Relaxed point defects in InK3As2 (Ibam)

Each is one defect in a periodic cell, named by the atoms that it adds and removes. Nearby atoms may have rearranged, and its site needn't be the most stable one. Unless it was free, the lattice is the bulk crystal's, which may come from another functional.

One interstitial As atom (As17In8K24, charge +1), loosely relaxed in r2SCAN+rVV10:
49
Lattice="0 -7.7431 6.9156 0 -7.7431 -6.9156 14.7603 0 0" pbc="T T T"
In 0.038 -7.756 -5.183
K 7.338 -7.676 -5.226
K 12.278 -9.493 -3.568
K 4.687 -10.044 -3.501
As 8.882 -9.97 -3.52
As 1.538 -9.249 -3.472
K 2.585 -6.084 -3.47
As 13.333 -6.306 -3.424
As 5.804 -5.395 -3.432
K 10.085 -6.076 -3.058
K 0.009 -11.608 -1.725
In 7.442 -11.426 -1.732
In 0.055 -7.748 -1.727
K 7.113 -7.74 -1.72
In 7.43 -4.057 -1.695
K 14.753 -3.868 -1.731
K 10.117 -9.367 -0.456
K 4.621 -13.217 -0.16
As 6.054 -2.373 -0.073
As 1.459 -13.972 -0.005
As 5.805 -10.084 -0.007
K 2.581 -9.404 0.034
As 13.35 -9.193 -0.017
As 1.538 -6.235 0.005
K 10.145 -2.409 -0.011
K 2.688 -1.575 0.008
As 13.278 -1.499 0.011
As 8.843 -12.92 0.105
K 12.279 -6.013 0.084
As 8.889 -5.51 0.067
K 4.686 -5.437 0.055
K 12.109 -13.844 0.196
In 7.054 -11.605 1.744
As 10.208 -11.562 1.738
K 14.673 -11.612 1.741
In 0.043 -7.718 1.732
K 0.121 -3.869 1.722
In 7.443 -3.872 1.736
K 7.348 -7.799 1.785
K 12.1 -9.347 3.295
As 8.816 -10.281 3.407
As 13.287 -6.219 3.444
As 1.461 -9.238 3.48
K 2.688 -6.153 3.459
K 10.149 -5.328 3.466
As 6.058 -5.36 3.561
K 4.627 -9.996 3.65
K 7.727 -7.725 5.205
In 14.731 -7.73 5.191

One interstitial As atom (As17In8K24, charge +3), relaxed in r2SCAN+rVV10:
49
Lattice="0 -7.7431 6.9156 0 -7.7431 -6.9156 14.7603 0 0" pbc="T T T"
In 14.635 -7.535 -5.418
K 7.236 -7.802 -5.16
As 12.494 -5.733 -3.805
As 1.375 -9.004 -3.701
K 12.186 -9.169 -3.564
K 2.695 -5.986 -3.615
K 4.621 -10.129 -3.337
As 8.836 -10.002 -3.349
As 5.902 -5.458 -3.339
K 9.521 -6.447 -3.046
K 0.033 -11.512 -1.9
K 14.664 -3.822 -1.92
In 7.508 -11.522 -1.572
In 0.327 -7.868 -1.635
In 7.493 -4.123 -1.614
K 7.002 -7.846 -1.502
K 12.117 -13.852 -0.43
As 13.298 -9.039 -0.206
As 1.449 -13.837 -0.094
K 4.695 -13.302 -0.065
K 10.09 -9.673 -0.146
As 1.546 -6.134 -0.133
K 12.151 -5.941 -0.14
As 6.102 -2.424 -0.063
K 2.708 -1.492 -0.054
As 13.288 -1.408 -0.133
K 4.727 -5.448 0.02
K 10.161 -2.457 0.095
As 5.933 -10.242 0.219
As 8.827 -5.559 0.191
As 9.097 -13.128 0.334
K 2.798 -9.381 0.294
K 14.567 -11.46 1.52
In 0.017 -7.6 1.628
K 0.041 -3.785 1.577
In 7.427 -3.901 1.849
As 10.924 -11.958 1.947
In 7.312 -11.77 1.862
K 7.515 -7.927 1.972
As 1.441 -9.182 3.341
As 13.33 -6.141 3.328
As 9.26 -10.637 3.436
K 12.233 -9.254 3.391
K 2.809 -6.179 3.448
K 10.18 -5.28 3.357
K 4.66 -10.103 3.666
As 6.156 -5.449 3.721
In 0.043 -7.65 5.061
K 7.937 -7.835 5.284

One interstitial As atom (As17In8K24, charge -1), loosely relaxed in r2SCAN+rVV10:
49
Lattice="0 -7.7431 6.9156 0 -7.7431 -6.9156 14.7603 0 0" pbc="T T T"
K 7.348 -7.82 -5.264
In 0.135 -7.67 -5.236
As 8.873 -10.069 -3.47
K 4.714 -9.993 -3.456
K 12.177 -9.595 -3.462
As 1.538 -9.173 -3.454
As 13.188 -6.554 -3.461
K 2.741 -6.088 -3.455
K 9.575 -5.921 -3.468
As 5.932 -5.428 -3.457
As 12.14 -4.384 -3.462
K 0.01 -3.79 -1.788
In 7.412 -11.563 -1.73
K 0.097 -11.512 -1.657
K 7.369 -7.82 -1.659
In 0.126 -7.67 -1.677
In 7.339 -3.867 -1.716
K 10.444 -2.653 -0.525
K 12.006 -6.117 -0.322
K 4.804 -13.274 -0.061
K 2.656 -1.574 -0.108
As 1.602 -13.868 0.005
As 8.762 -13.143 -0.025
As 5.828 -10.136 -0.005
As 13.411 -9.118 0.023
As 1.597 -6.124 -0.01
K 4.803 -5.537 0.045
As 8.768 -5.395 0.023
As 5.821 -2.397 -0.01
As 13.421 -1.372 -0.018
K 2.661 -9.312 0.096
K 12.014 -13.863 0.313
K 10.454 -10.414 0.546
In 7.332 -11.61 1.709
K 7.345 -7.755 1.724
In 0.056 -7.575 1.733
K 0.105 -3.77 1.657
In 7.402 -3.821 1.719
K 0.023 -11.533 1.788
K 10.052 -5.457 3.447
As 8.717 -10.091 3.454
K 4.719 -10.032 3.458
As 1.559 -9.075 3.459
K 12.065 -8.997 3.47
K 2.705 -5.98 3.453
As 13.369 -6.015 3.454
As 5.939 -5.334 3.456
K 7.341 -7.757 5.183
In 0.056 -7.572 5.181

One interstitial As atom (As17In8K24, charge -3), loosely relaxed in r2SCAN+rVV10:
49
Lattice="0 -7.7431 6.9156 0 -7.7431 -6.9156 14.7603 0 0" pbc="T T T"
K 7.381 -7.862 -5.282
In 0.026 -7.641 -5.168
K 12.152 -9.481 -3.59
As 5.834 -5.579 -3.642
K 4.707 -10.017 -3.452
As 1.56 -9.196 -3.478
K 2.661 -6.059 -3.511
As 8.805 -10.067 -3.379
As 13.202 -6.344 -3.444
K 9.492 -6.209 -3.206
K 14.378 -3.701 -1.882
In 0.064 -7.667 -1.788
In 7.316 -11.666 -1.728
K 0.093 -11.445 -1.656
In 7.376 -3.895 -1.719
K 7.143 -7.833 -1.593
K 10.332 -2.675 -0.639
K 12.029 -6.084 -0.279
As 8.752 -13.267 -0.137
As 1.557 -6.068 -0.129
As 1.464 -13.816 0.032
K 4.781 -13.432 -0.036
K 10.319 -10.3 0.008
K 2.655 -9.284 0.031
As 13.399 -9.072 -0.016
K 4.787 -5.456 0.011
K 2.586 -1.493 -0.046
As 13.29 -1.291 -0.015
As 5.797 -10.253 0.077
As 8.894 -5.54 0.236
As 5.643 -2.323 0.228
K 11.91 -13.762 0.458
K 0.161 -3.687 1.557
In 7.437 -11.762 1.725
In 0.091 -7.51 1.657
In 7.378 -3.863 1.696
K 14.475 -11.482 1.82
K 7.431 -7.892 1.766
As 9.204 -10.192 3.079
K 11.969 -8.625 3.159
As 11.375 -11.688 3.265
As 13.485 -5.871 3.383
As 5.908 -5.451 3.443
K 4.654 -10.226 3.489
As 1.467 -9.069 3.453
K 2.674 -5.964 3.467
K 10.094 -5.378 3.488
K 7.424 -8.013 5.111
In 14.731 -7.511 5.183

One interstitial As atom (As17In8K24, charge +2, atomic moments summing to 0.5 μB), relaxed in r2SCAN+rVV10:
49
Lattice="0 -7.7431 6.9156 0 -7.7431 -6.9156 14.7603 0 0" pbc="T T T"
In 0.032 -7.753 -5.203
K 7.346 -7.692 -5.228
K 4.662 -10.07 -3.47
As 8.899 -9.97 -3.486
K 12.326 -9.51 -3.533
As 1.531 -9.236 -3.481
K 2.591 -6.083 -3.521
As 13.33 -6.284 -3.443
As 5.819 -5.394 -3.444
K 10.094 -6.268 -3.032
K 0.043 -11.61 -1.735
In 7.438 -11.39 -1.732
In 0.071 -7.735 -1.741
K 7.087 -7.748 -1.718
In 7.448 -4.094 -1.721
K 0.038 -3.866 -1.74
K 10.1 -9.367 -0.372
K 4.615 -13.241 -0.19
As 6.135 -2.37 -0.123
As 1.465 -13.977 -0.017
As 5.813 -10.101 0.006
K 2.583 -9.406 0.044
As 13.328 -9.185 -0.043
As 1.54 -6.245 -0.004
As 8.89 -5.511 0.045
K 4.668 -5.414 0.011
K 10.166 -2.42 0.016
K 2.709 -1.565 0.004
As 13.297 -1.505 -0.011
K 12.191 -13.854 0.068
As 8.921 -12.907 0.149
K 12.3 -5.984 0.062
In 7.054 -11.62 1.735
K 14.673 -11.605 1.719
In 0.028 -7.718 1.717
K 0.126 -3.869 1.715
In 7.468 -3.864 1.733
As 10.32 -11.675 1.779
K 7.349 -7.798 1.781
As 8.927 -10.33 3.313
K 12.198 -9.366 3.365
As 1.464 -9.235 3.447
K 2.71 -6.164 3.424
As 13.297 -6.22 3.441
K 10.17 -5.32 3.43
K 4.607 -10 3.644
As 6.134 -5.369 3.581
In 0.003 -7.733 5.171
K 7.84 -7.743 5.19

One interstitial In atom (As16In9K24, charge +3), loosely relaxed in r2SCAN+rVV10:
49
Lattice="0 -7.7431 6.9156 0 -7.7431 -6.9156 14.7603 0 0" pbc="T T T"
K 7.339 -7.661 -5.32
In 0.003 -7.728 -5.105
As 6.088 -5.161 -3.654
As 8.828 -10.005 -3.571
K 9.948 -5.472 -3.604
K 12.026 -9.169 -3.523
K 2.845 -6.215 -3.457
K 4.64 -10.021 -3.429
As 13.34 -6.121 -3.361
As 1.339 -9.261 -3.276
In 7.351 -11.54 -1.832
K 7.413 -7.64 -1.832
K 14.347 -11.671 -1.7
In 14.755 -7.609 -1.646
In 7.195 -3.997 -1.632
K 0.531 -3.933 -1.564
K 10.045 -10.054 -0.466
As 1.313 -13.99 -0.084
As 8.863 -13.06 -0.129
As 5.961 -9.995 -0.073
K 2.717 -9.405 -0.057
K 12.186 -5.802 -0.085
As 8.961 -5.188 -0.128
As 5.907 -2.286 -0.132
K 12.016 -14.037 0.011
K 4.723 -13.087 -0.047
K 9.974 -2.01 -0.007
K 2.718 -1.496 0.045
As 13.086 -9.192 0.152
As 1.516 -6.345 0.176
K 4.635 -5.466 0.24
As 13.347 -1.649 0.177
In 7.585 -11.395 1.548
K 7.484 -7.587 1.545
K 0.023 -11.601 1.709
In 7.399 -3.753 1.655
In 0.072 -7.852 1.807
K 14.732 -4.008 1.916
In 11.444 -8.387 2.123
As 9.418 -9.737 3.108
K 4.735 -9.906 3.331
As 5.938 -5.296 3.344
As 12.996 -6.602 3.408
K 9.945 -5.359 3.431
As 1.495 -9.295 3.51
K 2.746 -6.218 3.619
K 12.453 -10.574 4.217
K 7.467 -7.685 4.998
In 14.683 -7.976 5.254

One interstitial In atom (As16In9K24, charge +1), relaxed in r2SCAN+rVV10:
49
Lattice="0 -7.7431 6.9156 0 -7.7431 -6.9156 14.7603 0 0" pbc="T T T"
K 7.395 -7.7 -5.287
In 14.755 -7.737 -5.174
K 4.679 -10.066 -3.48
As 8.815 -9.997 -3.478
K 12.207 -9.497 -3.524
As 13.171 -6.301 -3.463
K 2.656 -6.108 -3.471
As 5.921 -5.364 -3.517
As 1.5 -9.212 -3.444
K 9.854 -6.186 -3.1
K 0.011 -3.909 -1.794
K 0.017 -11.571 -1.684
In 7.425 -11.526 -1.704
K 6.986 -7.752 -1.719
In 14.721 -7.74 -1.738
In 7.425 -3.968 -1.746
K 9.869 -9.349 -0.335
K 12.183 -14.042 -0.192
As 6.012 -2.373 -0.082
As 1.481 -13.968 0.027
K 4.688 -13.214 -0.024
As 9.051 -12.984 0.019
K 2.656 -9.375 0.001
As 13.181 -9.178 -0.016
As 1.502 -6.264 -0.039
As 8.814 -5.49 0.031
K 4.677 -5.421 0.012
K 10.148 -2.415 -0.004
K 2.696 -1.574 0.006
As 13.372 -1.556 -0.015
As 5.918 -10.141 0.072
K 12.204 -5.988 0.055
In 7.422 -11.625 1.733
In 10.993 -11.634 1.749
K 14.609 -11.61 1.721
In 0 -7.742 1.696
K 0.153 -3.869 1.72
In 7.394 -3.873 1.732
K 7.401 -7.797 1.834
As 9.056 -10.264 3.446
As 1.485 -9.252 3.413
K 2.699 -6.161 3.435
K 4.684 -10.034 3.477
As 13.373 -6.182 3.454
As 6.014 -5.374 3.545
K 10.147 -5.327 3.46
K 12.186 -9.183 3.63
In 0.095 -7.741 5.177
K 7.668 -7.748 5.187

One interstitial In atom (As16In9K24, charge +2, atomic moments summing to 0.5 μB), relaxed in r2SCAN+rVV10:
49
Lattice="0 -7.7431 6.9156 0 -7.7431 -6.9156 14.7603 0 0" pbc="T T T"
K 7.289 -7.65 -5.302
In 0.024 -7.75 -5.104
As 8.802 -9.981 -3.561
K 9.967 -5.562 -3.602
As 6.017 -5.193 -3.569
K 4.685 -9.999 -3.461
K 12.051 -9.205 -3.504
K 2.79 -6.216 -3.439
As 13.362 -6.142 -3.367
As 1.362 -9.282 -3.278
In 7.335 -11.552 -1.83
K 7.395 -7.625 -1.798
In 7.424 -3.806 -1.786
K 14.424 -11.681 -1.675
In 14.738 -7.675 -1.619
K 0.472 -3.938 -1.563
K 10.017 -10.081 -0.413
K 12.191 -5.755 -0.161
As 5.935 -2.283 -0.16
As 8.848 -13.08 -0.119
As 5.962 -10.017 -0.061
As 8.96 -5.194 -0.121
As 1.379 -14.011 -0.049
K 12.036 -14.025 0.009
K 4.725 -13.119 -0.012
K 2.728 -9.406 -0.015
K 4.724 -5.438 0.046
K 9.989 -2.023 0.015
K 2.745 -1.542 0.03
As 13.094 -9.218 0.164
As 1.5 -6.353 0.186
As 13.358 -1.646 0.156
In 7.517 -11.473 1.601
K 7.534 -7.626 1.585
In 7.396 -3.757 1.614
K 0.059 -11.629 1.709
In 0.012 -7.86 1.825
K 14.728 -4.005 1.925
In 11.2 -8.155 2.039
As 9.218 -9.982 3.278
As 5.941 -5.301 3.316
K 4.742 -9.902 3.367
As 1.491 -9.301 3.509
As 13.019 -6.579 3.489
K 2.763 -6.217 3.549
K 9.979 -5.259 3.454
K 12.464 -10.398 4.039
K 7.457 -7.675 5.009
In 14.722 -7.932 5.262

As in place of one K atom (As17In8K23, charge +2), relaxed in r2SCAN+rVV10:
48
Lattice="0 -7.7431 6.9156 0 -7.7431 -6.9156 14.7603 0 0" pbc="T T T"
As 7.459 -8.697 -5.189
In 0.008 -7.694 -5.196
As 8.711 -10.121 -3.672
K 9.958 -5.653 -3.736
K 12.116 -9.329 -3.51
As 1.477 -9.198 -3.477
As 13.248 -6.224 -3.479
K 4.651 -10.041 -3.404
K 2.619 -6.06 -3.447
As 5.832 -5.088 -3.405
K 7.218 -7.669 -1.987
In 14.74 -7.719 -1.757
In 7.529 -3.896 -1.773
In 7.216 -11.683 -1.681
K 14.757 -11.586 -1.725
K 14.74 -3.846 -1.741
As 5.87 -10.066 -0.064
K 12.16 -6.062 -0.06
K 4.642 -5.493 -0.056
K 10.142 -2.3 -0.063
As 1.508 -13.961 -0.004
K 12.127 -13.82 -0.007
As 8.893 -12.888 -0.049
K 10.056 -9.779 0.03
K 2.585 -9.391 -0.043
As 13.282 -9.205 -0.018
As 1.469 -6.232 -0.027
As 8.87 -5.469 -0.04
K 2.648 -1.58 0.012
As 13.292 -1.456 0.007
K 4.798 -13.406 0.27
As 6.062 -2.344 0.302
K 14.758 -11.593 1.718
In 7.381 -11.477 1.723
K 7.394 -7.81 1.726
In 0.003 -7.72 1.71
K 0.009 -3.847 1.717
In 7.359 -4.282 1.759
K 4.699 -9.725 3.355
As 8.901 -10.075 3.506
K 12.172 -9.384 3.453
As 1.46 -9.208 3.461
As 13.299 -6.225 3.451
K 2.579 -6.051 3.516
As 5.855 -5.524 3.521
K 10.119 -5.518 3.519
In 0.008 -7.713 5.2
K 7.522 -7.711 5.444

As in place of one K atom (As17In8K23, charge +4), loosely relaxed in r2SCAN+rVV10:
48
Lattice="0 -7.7431 6.9156 0 -7.7431 -6.9156 14.7603 0 0" pbc="T T T"
K 7.257 -7.754 -5.125
In 14.497 -8.035 -5.045
As 1.521 -9.198 -3.596
As 13.326 -6.246 -3.581
K 2.743 -6.087 -3.636
K 4.703 -9.908 -3.504
K 10.069 -5.531 -3.434
As 8.83 -10.111 -3.328
K 11.977 -9.404 -3.17
As 5.943 -5.545 -3.248
K 0.1 -11.552 -1.832
In 0.068 -7.714 -1.788
K 0.147 -3.926 -1.795
In 7.628 -11.724 -1.636
In 7.356 -3.982 -1.61
K 7.336 -7.865 -1.497
As 4.477 -12.424 -0.903
As 2.476 -13.149 -0.151
K 12.106 -13.89 -0.056
As 13.334 -9.231 -0.068
As 1.512 -6.311 -0.062
K 4.579 -5.433 -0.13
K 10.136 -2.214 -0.124
As 13.326 -1.514 -0.106
K 2.839 -1.071 -0.09
As 5.717 -10.564 -0.009
K 2.58 -9.466 -0.023
K 12.114 -6.119 -0.012
As 8.957 -13.19 0.1
As 5.856 -2.494 0.145
K 10.117 -10.069 0.218
As 8.786 -5.459 0.246
In 0.041 -7.76 1.635
K 0.122 -3.894 1.6
K 0.067 -11.574 1.681
In 7.554 -3.665 1.701
In 7.333 -11.949 1.859
K 6.985 -7.745 1.948
K 11.887 -9.328 3.228
K 2.532 -6.077 3.295
As 1.559 -9.221 3.418
As 13.389 -6.228 3.438
K 10.188 -5.5 3.434
K 4.659 -10.258 3.538
As 8.616 -10.162 3.466
As 5.606 -5.378 4.035
In 14.593 -7.997 4.904
K 7.248 -7.813 5.426

As in place of one K atom (As17In8K23, charge -2), relaxed in r2SCAN+rVV10:
48
Lattice="0 -7.7431 6.9156 0 -7.7431 -6.9156 14.7603 0 0" pbc="T T T"
K 7.139 -7.695 -5.245
In 14.652 -7.916 -5.122
K 2.872 -6.13 -3.794
As 8.878 -10.102 -3.471
As 1.569 -9.222 -3.51
K 10.051 -5.506 -3.471
K 12.083 -9.415 -3.36
As 13.292 -6.278 -3.399
As 6.046 -5.391 -3.342
K 4.657 -10.227 -3.214
K 0.131 -11.569 -1.792
In 7.394 -11.702 -1.71
In 0.1 -7.752 -1.737
K 7.541 -7.733 -1.727
K 0.202 -3.921 -1.727
In 7.476 -3.879 -1.702
As 0.819 -13.997 -0.018
K 12.184 -13.885 -0.015
As 8.963 -13.168 0.003
As 2.979 -12.868 -0.044
As 6.098 -10.077 -0.004
K 10.035 -10.034 -0.003
K 2.798 -9.521 0.028
As 13.328 -9.264 -0.011
As 1.592 -6.331 -0.013
K 12.207 -6.069 -0.015
K 4.757 -5.504 -0.014
As 9.03 -5.333 0.002
As 5.93 -2.444 -0.018
K 9.98 -2.118 0.005
As 13.214 -1.67 -0.015
K 3.01 -0.907 -0.003
In 7.379 -11.702 1.704
In 0.096 -7.752 1.708
K 7.534 -7.732 1.714
K 0.198 -3.917 1.695
In 7.456 -3.871 1.696
K 0.153 -11.583 1.753
K 4.711 -10.175 3.321
K 12.088 -9.426 3.33
As 6.046 -5.398 3.344
As 13.29 -6.282 3.367
K 10.052 -5.503 3.441
As 8.879 -10.104 3.453
As 1.567 -9.229 3.477
K 2.845 -6.133 3.729
In 14.655 -7.922 5.093
K 7.189 -7.691 5.24

As in place of one K atom (As17In8K23, charge +1, atomic moments summing to 0.5 μB), relaxed in r2SCAN+rVV10:
48
Lattice="0 -7.7431 6.9156 0 -7.7431 -6.9156 14.7603 0 0" pbc="T T T"
As 7.45 -8.72 -5.189
In 0.006 -7.703 -5.197
As 8.749 -10.159 -3.667
K 9.942 -5.628 -3.708
K 12.117 -9.335 -3.511
As 1.483 -9.205 -3.475
As 13.248 -6.223 -3.48
K 4.675 -10.032 -3.436
K 2.624 -6.064 -3.445
As 5.816 -5.076 -3.387
K 7.225 -7.683 -2.034
In 14.747 -7.714 -1.757
In 7.257 -11.629 -1.695
K 14.754 -11.589 -1.732
In 7.489 -3.856 -1.75
K 14.744 -3.845 -1.742
As 5.862 -10.058 -0.058
K 2.592 -9.379 -0.051
K 4.66 -5.514 -0.065
As 8.867 -5.491 -0.063
As 1.511 -13.963 -0.005
K 12.111 -13.829 -0.007
As 8.896 -12.878 -0.048
K 10.036 -9.771 0.039
As 13.285 -9.205 -0.019
As 1.47 -6.218 -0.024
K 12.153 -6.062 -0.05
K 10.112 -2.305 -0.036
K 2.653 -1.587 0.01
As 13.286 -1.466 0.005
K 4.818 -13.385 0.263
As 6.036 -2.386 0.271
K 0 -11.593 1.719
In 7.374 -11.485 1.732
K 7.39 -7.809 1.724
In 0.002 -7.709 1.715
In 7.376 -4.291 1.745
K 0.009 -3.848 1.72
K 4.712 -9.719 3.357
As 8.903 -10.064 3.507
K 12.17 -9.38 3.459
As 1.462 -9.205 3.46
As 13.291 -6.217 3.452
K 2.585 -6.05 3.511
As 5.872 -5.513 3.529
K 10.099 -5.545 3.533
In 0 -7.713 5.195
K 7.519 -7.715 5.473

As in place of one K atom (As17In8K23, charge +3, atomic moments summing to 0.5 μB), loosely relaxed in r2SCAN+rVV10:
48
Lattice="0 -7.7431 6.9156 0 -7.7431 -6.9156 14.7603 0 0" pbc="T T T"
K 7.201 -7.727 -5.162
In 14.469 -8.02 -5.05
K 2.778 -6.08 -3.76
As 1.503 -9.177 -3.603
As 13.316 -6.217 -3.573
K 10.029 -5.54 -3.459
As 8.835 -10.1 -3.386
K 4.671 -9.997 -3.401
As 5.957 -5.506 -3.253
K 11.957 -9.366 -3.147
K 0.032 -11.54 -1.863
In 0.073 -7.689 -1.783
K 0.169 -3.916 -1.797
In 7.655 -11.71 -1.652
In 7.365 -3.964 -1.585
K 7.331 -7.876 -1.547
As 4.701 -12.737 -0.767
As 2.452 -13.052 -0.288
K 12.082 -13.894 -0.063
As 13.327 -9.211 -0.061
As 1.524 -6.306 -0.059
K 4.606 -5.463 -0.113
As 13.314 -1.503 -0.121
K 2.869 -0.973 -0.067
As 5.751 -10.567 -0.041
K 2.621 -9.511 -0.034
K 12.081 -6.109 -0.003
As 8.975 -13.161 0.121
As 5.826 -2.477 0.119
K 10.052 -2.25 0.062
K 10.083 -10.032 0.244
As 8.721 -5.482 0.268
K 0.092 -11.587 1.642
In 0.05 -7.745 1.639
K 0.133 -3.89 1.601
In 7.327 -11.866 1.844
In 7.368 -3.767 1.805
K 6.977 -7.844 1.896
K 11.908 -9.363 3.319
K 2.633 -6.065 3.297
As 1.551 -9.208 3.423
As 13.352 -6.23 3.422
K 10.113 -5.545 3.422
As 8.666 -10.153 3.514
K 4.664 -10.226 3.59
As 5.753 -5.381 3.823
In 14.623 -7.937 4.923
K 7.258 -7.769 5.417

As in place of one K atom (As17In8K23, charge -1, atomic moments summing to 0.5 μB), relaxed in r2SCAN+rVV10:
48
Lattice="0 -7.7431 6.9156 0 -7.7431 -6.9156 14.7603 0 0" pbc="T T T"
K 7.196 -7.733 -5.235
In 14.663 -7.862 -5.063
K 2.882 -6.139 -3.765
As 8.866 -10.125 -3.462
As 1.564 -9.211 -3.479
K 10.026 -5.526 -3.476
As 13.295 -6.238 -3.409
As 6.036 -5.411 -3.35
K 4.711 -10.202 -3.286
K 12.048 -9.367 -3.306
K 0.143 -11.585 -1.778
In 7.373 -11.718 -1.706
K 7.51 -7.765 -1.716
In 0.098 -7.72 -1.721
K 0.13 -3.879 -1.732
In 7.472 -3.883 -1.711
As 1.1 -14.082 -0.008
K 12.179 -13.842 -0.004
As 8.947 -13.184 0.001
As 3.012 -12.691 -0.027
As 6.036 -10.116 -0.008
K 10.02 -10.064 0.002
K 2.802 -9.368 0
As 13.356 -9.268 -0.007
As 1.562 -6.246 -0.01
K 12.172 -6.117 -0.012
K 4.783 -5.529 -0.019
As 9.016 -5.348 -0.007
As 5.926 -2.45 -0.014
K 10.036 -2.157 0.009
As 13.295 -1.534 -0.01
K 2.865 -1.34 -0.005
In 7.362 -11.717 1.695
K 7.512 -7.768 1.696
In 0.094 -7.717 1.699
K 0.115 -3.88 1.72
In 7.458 -3.888 1.694
K 0.154 -11.59 1.753
K 4.725 -10.164 3.308
K 12.057 -9.382 3.307
As 6.046 -5.426 3.345
As 8.876 -10.129 3.438
As 13.286 -6.243 3.383
As 1.554 -9.205 3.461
K 10.025 -5.519 3.453
K 2.874 -6.128 3.706
In 14.658 -7.851 5.046
K 7.23 -7.736 5.219

K in place of one As atom (As15In8K25, charge +2), relaxed in r2SCAN+rVV10:
48
Lattice="0 -7.7431 6.9156 0 -7.7431 -6.9156 14.7603 0 0" pbc="T T T"
In 0.068 -7.794 -5.415
K 7.33 -7.728 -5.181
As 13.424 -6.228 -3.69
As 1.439 -9.256 -3.557
K 11.982 -9.209 -3.575
As 8.761 -10.122 -3.456
As 5.883 -5.361 -3.459
K 10.101 -5.406 -3.531
K 4.743 -9.861 -3.358
K 2.653 -6.143 -3.241
K 14.576 -3.821 -1.853
In 14.718 -7.703 -1.818
K 0.045 -11.565 -1.688
In 7.335 -11.575 -1.668
K 7.454 -7.713 -1.719
In 7.327 -3.845 -1.698
K 4.872 -5.671 -0.073
K 11.987 -13.934 -0.014
As 8.834 -13.042 0.049
K 10.08 -9.978 0.025
As 13.362 -9.176 0.003
K 2.695 -9.07 0.016
As 1.334 -6.092 -0.039
K 11.98 -6.144 -0.046
As 5.741 -2.374 0.004
As 13.119 -1.562 -0.041
As 5.902 -9.992 0.062
As 8.719 -5.347 0.092
K 9.94 -2.298 0.064
K 4.751 -12.909 0.272
K 2.378 -2.68 0.295
K 0.14 -11.509 1.716
In 7.423 -11.543 1.783
In 14.724 -7.662 1.775
In 7.225 -3.87 1.806
K 14.303 -3.868 1.78
K 7.349 -7.7 1.865
K 2.473 -5.722 3.026
K 4.731 -10.083 3.317
As 8.852 -10.102 3.539
As 1.55 -9.088 3.525
K 10.069 -5.392 3.488
K 12.018 -9.262 3.563
As 13.36 -6.254 3.644
As 5.723 -5.367 3.642
K 7.506 -7.707 5.257
In 0.05 -7.755 5.373
K 3.754 -7.764 5.567

K in place of one As atom (As15In8K25, charge -2), relaxed in r2SCAN+rVV10:
48
Lattice="0 -7.7431 6.9156 0 -7.7431 -6.9156 14.7603 0 0" pbc="T T T"
In 0.113 -7.411 -5.19
K 7.526 -7.823 -5.126
K 12.157 -9.337 -3.643
As 5.955 -5.4 -3.467
K 4.535 -10.191 -3.371
As 8.924 -10.116 -3.423
As 1.406 -9.331 -3.354
K 9.945 -5.515 -3.416
As 13.016 -6.237 -3.267
K 2.774 -6.323 -3.176
K 14.403 -11.637 -1.877
In 7.414 -11.587 -1.757
In 14.669 -7.749 -1.757
K 7.314 -7.789 -1.706
K 14.737 -3.879 -1.705
In 7.372 -3.831 -1.734
K 12.025 -13.991 -0.026
K 5.453 -13.708 -0.021
As 8.852 -13.115 0
K 2.346 -12.857 0.014
As 5.819 -10.231 -0.014
K 10.097 -10.009 -0.005
K 2.609 -9.257 -0.005
As 13.248 -9.28 -0.014
As 1.479 -6.249 -0.013
K 11.983 -6.224 -0.01
K 4.712 -5.355 -0.009
As 8.765 -5.4 -0.004
K 10.234 -2.48 0.01
As 5.89 -2.269 -0.012
K 2.502 -1.457 -0.001
As 13.382 -1.413 -0.003
In 7.401 -11.584 1.741
K 7.31 -7.79 1.697
In 14.67 -7.755 1.737
K 14.753 -3.874 1.69
In 7.358 -3.835 1.722
K 14.341 -11.629 1.864
K 2.782 -6.351 3.167
As 13.034 -6.22 3.25
As 1.393 -9.362 3.321
K 4.545 -10.166 3.392
As 8.929 -10.119 3.399
K 9.954 -5.504 3.381
As 5.953 -5.411 3.466
K 12.155 -9.317 3.642
K 7.555 -7.823 5.117
In 0.136 -7.429 5.171

K in place of one As atom (As15In8K25, charge +3, atomic moments summing to 0.4 μB), relaxed in r2SCAN+rVV10:
48
Lattice="0 -7.7431 6.9156 0 -7.7431 -6.9156 14.7603 0 0" pbc="T T T"
In 14.671 -7.921 -5.212
K 7.335 -7.736 -5.183
As 13.383 -6.217 -3.645
As 8.752 -10.129 -3.455
As 1.461 -9.256 -3.523
As 5.907 -5.367 -3.455
K 10.042 -5.428 -3.505
K 11.889 -9.22 -3.366
K 4.791 -9.851 -3.349
K 2.702 -6.147 -3.22
In 14.736 -7.677 -1.771
K 14.602 -3.828 -1.847
In 7.336 -11.591 -1.67
K 0.032 -11.542 -1.691
K 7.456 -7.716 -1.713
In 7.33 -3.833 -1.697
K 4.898 -5.674 -0.071
As 13.176 -1.506 -0.053
K 11.969 -13.9 -0.006
As 8.836 -13.052 0.045
K 10.034 -9.984 0.026
As 13.347 -9.164 0.012
K 2.753 -9.059 0.029
K 11.927 -6.156 -0.046
As 1.362 -6.072 -0.039
As 5.745 -2.366 -0.002
As 5.913 -10.012 0.061
As 8.731 -5.329 0.088
K 9.937 -2.264 0.076
K 4.799 -12.947 0.274
K 2.417 -2.642 0.291
K 0.129 -11.491 1.728
In 14.745 -7.63 1.742
In 7.435 -11.554 1.781
In 7.223 -3.865 1.797
K 14.293 -3.878 1.757
K 7.353 -7.704 1.853
K 2.505 -5.664 3.004
K 4.754 -10.11 3.3
K 11.971 -9.264 3.412
As 8.856 -10.103 3.535
As 1.573 -9.077 3.493
K 10.027 -5.411 3.485
As 13.336 -6.236 3.616
As 5.734 -5.369 3.628
In 14.72 -7.834 5.207
K 7.524 -7.712 5.249
K 3.854 -7.754 5.454
